Relaxed structures from a DFT study of Ta2N (P-31m)

They can include metastable forms and reference structures, such as a clean host or a free molecule. Learned potentials proposed many of the starting structures, and made any amorphous part.

A crystal (Ta2N), relaxed in rev-vdW-DF2:
{"group": "P-31m", "cell": {"a": 5.294, "c": 4.941}, "sites": [["N", "1a", 0, 0, 0], ["N", "2d", "1/3", "2/3", 0.5], ["Ta", "6k", 0, 0.3331, 0.7532]]}
